Relaxed structures from a DFT study of these cases, among others:
- the reaction Al(C2H5)* + F* + C2H6(g) → Al(C2H5)2* + HF(g) at a top Al atom (originally bonded to 2 O and 2 F) on amorphous Al2O3 with 7.2 F per nm²
- the reaction Al(C2H5)2* + F* → Al vacancy + AlF(C2H5)2(g) at a top Al atom (originally bonded to 2 O and 2 F) on amorphous Al2O3 with 7.2 F per nm²
- the reaction Al* + 3 F* → Al vacancy + AlF3(g) at a top Al atom (originally bonded to 2 O and 2 F) on amorphous Al2O3 with 7.2 F per nm²
- the reaction Al* + 3 F* + 2 C2H6(g) → Al vacancy + AlF(C2H5)2(g) + 2 HF(g) at a top Al atom (originally bonded to 2 O and 2 F) on amorphous Al2O3 with 7.2 F per nm²
- gaseous AlF(C2H5)2
- the reaction Al(C2H5)* + F* + Zn(C2H5)2(g) → Al(C2H5)2* + ZnF(C2H5)(g) at a top Al atom (originally bonded to 2 O and 2 F) on amorphous Al2O3 with 7.2 F per nm²
- the reaction Al* + 3 F* + 2 Zn(C2H5)2(g) → Al vacancy + AlF(C2H5)2(g) + 2 ZnF(C2H5)(g) at a top Al atom (originally bonded to 2 O and 2 F) on amorphous Al2O3 with 7.2 F per nm²
- a top Al atom (originally bonded to 2 O and 2 F) carrying 1 C2H5 (the surface has 1 F fewer) on amorphous Al2O3 with 7.2 F per nm²

They can include metastable forms and reference structures, such as a clean host or a free molecule. Learned potentials proposed many of the starting structures, and made any amorphous part.

A slab (Al36C4F6H16O53), relaxed in r2SCAN+rVV10 with the first 52 atoms held:
115
Lattice="10.3634 0 0 -0.0736 10.699 0 0 0 30" pbc="T T F"
H 0.559 4.656 6
H 9.607 0.713 6.199
H 5.632 10.403 6.731
O 0.467 5.129 6.829
O 9.748 10.666 6.761
H 9.216 6.821 7.071
O 5.081 10.394 7.52
H 5.85 3.325 7.611
H 1.074 0.032 7.696
O 8.667 6.339 7.703
O 9.895 2.857 7.856
O 7.309 9.059 7.923
O 7.394 1.112 8.008
O 5.21 2.731 8.013
O 2.407 3.369 8.13
Al 9.449 4.684 8.081
Al 1.776 5.05 8.104
O 2.843 6.349 8.106
Al 8.641 10.293 8.097
O 1.708 0.529 8.281
Al 1.059 2.227 8.485
Al 5.694 1.061 8.626
O 7.882 4.029 8.639
O 9.609 8.793 8.656
Al 8.473 2.212 8.85
Al 5.698 9.097 8.78
Al 8.071 7.672 8.858
O 3.776 9.044 9.201
Al 3.864 3.176 9.336
O 0.419 4.942 9.326
O 9.387 0.712 9.424
Al 3.141 7.388 9.432
O 4.031 1.361 9.509
O 6.329 7.542 9.528
Al 2.936 10.63 9.5
O 5.972 10.427 9.972
Al 6.879 4.149 10.114
O 0.801 2.328 10.245
O 5.134 4.168 10.174
Al 10.305 8.272 10.16
O 1.593 7.613 10.329
O 9.011 7.104 10.36
O 7.605 2.534 10.503
O 2.728 4.054 10.619
Al 0.226 0.58 10.739
O 4.096 6.629 10.674
Al 0.954 4.024 10.781
O 1.936 10.629 10.955
O 7.274 5.504 11.122
Al 5.875 6.843 11.183
O 9.971 9.604 11.252
Al 4.009 4.947 11.604
Al 5.933 10.04 11.626
Al 8.884 5.903 11.686
O 10.015 4.502 11.889
Al 1.947 7.313 12.031
Al 8.15 1.855 12.067
O 6.391 8.416 12.223
O 9.831 1.244 12.284
O 2.342 5.719 12.405
O 7.006 0.543 12.484
O 5.276 5.873 12.578
O 4.483 10.552 12.601
O 0.28 7.479 12.672
Al 2.618 10.393 12.702
Al 10.037 9.169 12.919
O 2.824 8.516 12.987
O 7.918 3.14 13.207
O 3.721 3.985 13.202
O 8.653 5.881 13.504
O 0.956 10.169 13.501
O 2.489 1.354 13.579
Al 9.6 4.188 13.744
Al 5.754 0.506 13.785
Al 0.602 1.187 13.821
Al 7.051 8.518 13.989
O 8.813 8.549 13.977
Al 2.364 5.019 14.054
Al 3.625 2.566 14.166
O 5.337 2.085 14.346
Al 5.171 5.898 14.292
Al 10.054 6.884 14.335
O 0.099 2.78 14.362
O 0.631 5.339 14.396
Al 6.951 3.072 14.724
Al 2.819 7.982 14.692
O 3.489 6.334 14.793
O 6.494 7.05 14.786
O 6.392 9.973 14.789
O 6.151 4.638 15.057
Al 7.687 5.671 15.11
F 1.116 7.805 15.151
F 10.111 0.701 15.348
F 2.682 3.598 15.288
O 8.559 4.098 15.383
O 7.681 1.718 15.649
F 3.541 9.188 15.553
Al 9.382 2.394 15.82
F 9.009 6.673 15.824
H 3.693 0.958 16.159
Al 7.025 0.16 16.396
H 8.993 9.318 16.532
H 4.481 2.405 16.858
C 4.193 1.367 17.052
C 8.294 9.731 17.266
F 9.963 2.541 17.357
C 5.393 0.506 17.456
H 6.999 7.97 17.482
H 4.949 10.203 17.712
H 3.414 1.402 17.819
H 8.919 10.351 17.922
C 7.665 8.595 18.089
H 5.779 0.899 18.409
H 8.414 7.931 18.53
H 7.055 8.983 18.908

A slab (Al36C4F6H16O53), relaxed in r2SCAN+rVV10 with the first 52 atoms held:
115
Lattice="10.3634 0 0 -0.0736 10.699 0 0 0 30" pbc="T T F"
H 0.559 4.656 6
H 9.607 0.713 6.199
H 5.632 10.403 6.731
O 0.467 5.129 6.829
O 9.748 10.666 6.761
H 9.216 6.821 7.071
O 5.081 10.394 7.52
H 5.85 3.325 7.611
H 1.074 0.032 7.696
O 8.667 6.339 7.703
O 9.895 2.857 7.856
O 7.309 9.059 7.923
O 7.394 1.112 8.008
O 5.21 2.731 8.013
O 2.407 3.369 8.13
Al 9.449 4.684 8.081
Al 1.776 5.05 8.104
O 2.843 6.349 8.106
Al 8.641 10.293 8.097
O 1.708 0.529 8.281
Al 1.059 2.227 8.485
Al 5.694 1.061 8.626
O 7.882 4.029 8.639
O 9.609 8.793 8.656
Al 8.473 2.212 8.85
Al 5.698 9.097 8.78
Al 8.071 7.672 8.858
O 3.776 9.044 9.201
Al 3.864 3.176 9.336
O 0.419 4.942 9.326
O 9.387 0.712 9.424
Al 3.141 7.388 9.432
O 4.031 1.361 9.509
O 6.329 7.542 9.528
Al 2.936 10.63 9.5
O 5.972 10.427 9.972
Al 6.879 4.149 10.114
O 0.801 2.328 10.245
O 5.134 4.168 10.174
Al 10.305 8.272 10.16
O 1.593 7.613 10.329
O 9.011 7.104 10.36
O 7.605 2.534 10.503
O 2.728 4.054 10.619
Al 0.226 0.58 10.739
O 4.096 6.629 10.674
Al 0.954 4.024 10.781
O 1.936 10.629 10.955
O 7.274 5.504 11.122
Al 5.875 6.843 11.183
O 9.971 9.604 11.252
Al 4.009 4.947 11.604
Al 5.932 10.046 11.632
Al 8.885 5.904 11.686
O 10.012 4.501 11.887
Al 1.944 7.304 12.027
Al 8.144 1.855 12.071
O 6.395 8.418 12.221
O 9.826 1.24 12.284
O 2.34 5.711 12.407
O 6.991 0.554 12.497
O 5.276 5.875 12.579
O 4.481 10.548 12.614
O 0.278 7.471 12.668
Al 2.618 10.384 12.702
Al 10.039 9.162 12.917
O 2.822 8.508 12.975
O 7.906 3.14 13.21
O 3.732 3.987 13.193
O 8.654 5.877 13.503
O 0.955 10.165 13.499
O 2.489 1.35 13.572
Al 9.597 4.188 13.737
Al 5.747 0.489 13.815
Al 0.606 1.185 13.818
Al 7.059 8.504 13.986
O 8.822 8.539 13.979
Al 3.627 2.564 14.132
Al 2.366 5.018 14.058
O 0.104 2.783 14.344
Al 5.175 5.89 14.293
Al 10.054 6.883 14.339
O 5.314 2.061 14.406
O 0.633 5.336 14.399
Al 6.96 3.058 14.743
Al 2.823 7.983 14.683
O 3.492 6.333 14.793
O 6.497 7.04 14.788
O 6.416 9.954 14.791
O 6.154 4.627 15.055
Al 7.689 5.662 15.109
F 1.121 7.803 15.147
F 2.704 3.575 15.283
F 10.17 0.719 15.376
O 8.563 4.093 15.382
F 3.538 9.222 15.503
O 7.722 1.698 15.637
Al 9.408 2.405 15.818
F 9.009 6.661 15.826
Al 7.086 0.127 16.395
H 9.154 9.4 16.565
H 4.588 0.774 16.718
C 8.336 9.661 17.243
F 10.002 2.598 17.344
C 5.437 0.558 17.384
H 7.82 8.712 17.453
H 4.776 9.192 17.786
H 5.58 1.481 17.962
C 4.954 10.12 18.335
H 9.585 0.413 18.386
C 8.917 10.212 18.557
H 4.041 10.345 18.892
H 9.561 9.486 19.059
H 5.739 9.913 19.067
H 8.129 10.483 19.265

A slab (Al36C4F6H16O53), relaxed in r2SCAN+rVV10 with the first 52 atoms held:
115
Lattice="10.3634 0 0 -0.0736 10.699 0 0 0 30" pbc="T T F"
H 0.559 4.656 6
H 9.607 0.713 6.199
H 5.632 10.403 6.731
O 0.467 5.129 6.829
O 9.748 10.666 6.761
H 9.216 6.821 7.071
O 5.081 10.394 7.52
H 5.85 3.325 7.611
H 1.074 0.032 7.696
O 8.667 6.339 7.703
O 9.895 2.857 7.856
O 7.309 9.059 7.923
O 7.394 1.112 8.008
O 5.21 2.731 8.013
O 2.407 3.369 8.13
Al 9.449 4.684 8.081
Al 1.776 5.05 8.104
O 2.843 6.349 8.106
Al 8.641 10.293 8.097
O 1.708 0.529 8.281
Al 1.059 2.227 8.485
Al 5.694 1.061 8.626
O 7.882 4.029 8.639
O 9.609 8.793 8.656
Al 8.473 2.212 8.85
Al 5.698 9.097 8.78
Al 8.071 7.672 8.858
O 3.776 9.044 9.201
Al 3.864 3.176 9.336
O 0.419 4.942 9.326
O 9.387 0.712 9.424
Al 3.141 7.388 9.432
O 4.031 1.361 9.509
O 6.329 7.542 9.528
Al 2.936 10.63 9.5
O 5.972 10.427 9.972
Al 6.879 4.149 10.114
O 0.801 2.328 10.245
O 5.134 4.168 10.174
Al 10.305 8.272 10.16
O 1.593 7.613 10.329
O 9.011 7.104 10.36
O 7.605 2.534 10.503
O 2.728 4.054 10.619
Al 0.226 0.58 10.739
O 4.096 6.629 10.674
Al 0.954 4.024 10.781
O 1.936 10.629 10.955
O 7.274 5.504 11.122
Al 5.875 6.843 11.183
O 9.971 9.604 11.252
Al 4.009 4.947 11.604
Al 5.934 10.043 11.63
Al 8.886 5.903 11.687
O 10.013 4.499 11.89
Al 1.943 7.308 12.029
Al 8.144 1.856 12.07
O 6.4 8.416 12.223
O 9.827 1.245 12.28
O 2.337 5.715 12.406
O 6.996 0.55 12.492
O 5.275 5.875 12.579
O 4.483 10.545 12.611
O 0.274 7.471 12.668
Al 2.619 10.384 12.7
Al 10.038 9.163 12.919
O 2.824 8.508 12.982
O 7.913 3.135 13.216
O 3.721 3.985 13.186
O 8.656 5.875 13.507
O 0.957 10.164 13.495
O 2.487 1.347 13.571
Al 9.603 4.185 13.745
Al 5.749 0.493 13.806
Al 0.598 1.184 13.806
Al 7.061 8.508 13.991
O 8.825 8.542 13.992
Al 3.625 2.564 14.127
Al 2.366 5.015 14.055
Al 5.178 5.896 14.292
Al 10.054 6.882 14.341
O 5.318 2.075 14.367
O 0.111 2.78 14.357
O 0.633 5.335 14.4
Al 6.948 3.06 14.739
Al 2.828 7.973 14.687
O 3.494 6.324 14.791
O 6.5 7.043 14.789
O 6.416 9.961 14.79
O 6.156 4.633 15.048
Al 7.691 5.66 15.11
F 1.126 7.794 15.144
F 10.082 0.693 15.308
F 2.71 3.573 15.284
O 8.563 4.088 15.389
F 3.558 9.18 15.537
O 7.692 1.7 15.646
Al 9.385 2.386 15.81
F 9.007 6.663 15.831
Al 6.982 0.169 16.407
H 4.396 0.645 16.516
H 9.902 9.271 16.558
H 5.369 2.924 17.064
C 5.255 0.734 17.197
F 9.977 2.506 17.344
H 7.536 8.675 17.335
C 9.508 9.533 17.54
C 7.983 9.666 17.524
C 5.273 2.137 17.821
H 9.985 10.472 17.826
H 5.022 0.002 17.982
H 9.84 8.766 18.246
H 4.363 2.365 18.384
H 6.116 2.267 18.506
H 7.642 9.903 18.543

A slab (Al36C4F6H16O53), relaxed in r2SCAN+rVV10 with the first 52 atoms held:
115
Lattice="10.3634 0 0 -0.0736 10.699 0 0 0 30" pbc="T T F"
H 0.559 4.656 6
H 9.607 0.713 6.199
H 5.632 10.403 6.731
O 0.467 5.129 6.829
O 9.748 10.666 6.761
H 9.216 6.821 7.071
O 5.081 10.394 7.52
H 5.85 3.325 7.611
H 1.074 0.032 7.696
O 8.667 6.339 7.703
O 9.895 2.857 7.856
O 7.309 9.059 7.923
O 7.394 1.112 8.008
O 5.21 2.731 8.013
O 2.407 3.369 8.13
Al 9.449 4.684 8.081
Al 1.776 5.05 8.104
O 2.843 6.349 8.106
Al 8.641 10.293 8.097
O 1.708 0.529 8.281
Al 1.059 2.227 8.485
Al 5.694 1.061 8.626
O 7.882 4.029 8.639
O 9.609 8.793 8.656
Al 8.473 2.212 8.85
Al 5.698 9.097 8.78
Al 8.071 7.672 8.858
O 3.776 9.044 9.201
Al 3.864 3.176 9.336
O 0.419 4.942 9.326
O 9.387 0.712 9.424
Al 3.141 7.388 9.432
O 4.031 1.361 9.509
O 6.329 7.542 9.528
Al 2.936 10.63 9.5
O 5.972 10.427 9.972
Al 6.879 4.149 10.114
O 0.801 2.328 10.245
O 5.134 4.168 10.174
Al 10.305 8.272 10.16
O 1.593 7.613 10.329
O 9.011 7.104 10.36
O 7.605 2.534 10.503
O 2.728 4.054 10.619
Al 0.226 0.58 10.739
O 4.096 6.629 10.674
Al 0.954 4.024 10.781
O 1.936 10.629 10.955
O 7.274 5.504 11.122
Al 5.875 6.843 11.183
O 9.971 9.604 11.252
Al 4.009 4.947 11.604
Al 5.933 10.047 11.638
Al 8.894 5.868 11.68
O 9.996 4.41 11.886
Al 1.949 7.313 12.026
Al 8.113 1.89 12.079
O 9.826 1.323 12.233
O 6.376 8.417 12.229
O 2.334 5.718 12.402
O 6.987 0.57 12.501
O 5.274 5.877 12.581
O 4.48 10.55 12.638
O 0.31 7.489 12.684
Al 2.618 10.391 12.704
Al 10.045 9.152 12.934
O 2.773 8.552 12.982
O 3.732 3.99 13.178
O 7.882 3.137 13.269
O 2.462 1.427 13.448
O 8.7 5.868 13.438
Al 0.635 1.313 13.616
O 0.871 10.267 13.581
Al 5.764 0.459 13.842
Al 9.476 4.192 13.795
Al 2.371 5.025 14.049
Al 7.067 8.444 13.997
O 8.812 8.54 13.958
Al 3.634 2.575 14.107
Al 5.215 5.893 14.302
Al 9.998 6.804 14.303
O 5.283 2.021 14.43
O 0.616 5.214 14.39
O 10.258 2.546 14.57
Al 2.809 7.982 14.69
Al 6.87 3.098 14.765
O 3.494 6.343 14.768
O 6.479 9.945 14.798
O 6.486 7.034 14.857
O 6.045 4.597 15.136
F 1.121 7.735 15.128
F 2.669 3.532 15.251
F 3.475 9.296 15.445
O 8.499 4.17 15.474
O 7.655 1.762 15.715
Al 7.488 5.71 15.793
F 9.063 6.68 15.817
Al 9.203 2.623 16.025
H 9.767 10.403 16.285
Al 7.274 0.064 16.38
H 8.949 8.91 16.583
C 8.932 9.967 16.864
H 4.852 0.497 17.113
H 5.204 8.665 17.285
F 7.117 5.83 17.4
F 9.966 2.408 17.455
C 5.748 0.086 17.6
C 5.362 9.366 18.11
C 9.244 10.076 18.368
H 5.935 0.75 18.452
H 10.206 9.622 18.621
H 9.349 0.412 18.709
H 6.184 8.963 18.705
H 4.466 9.333 18.734
H 8.484 9.559 18.957
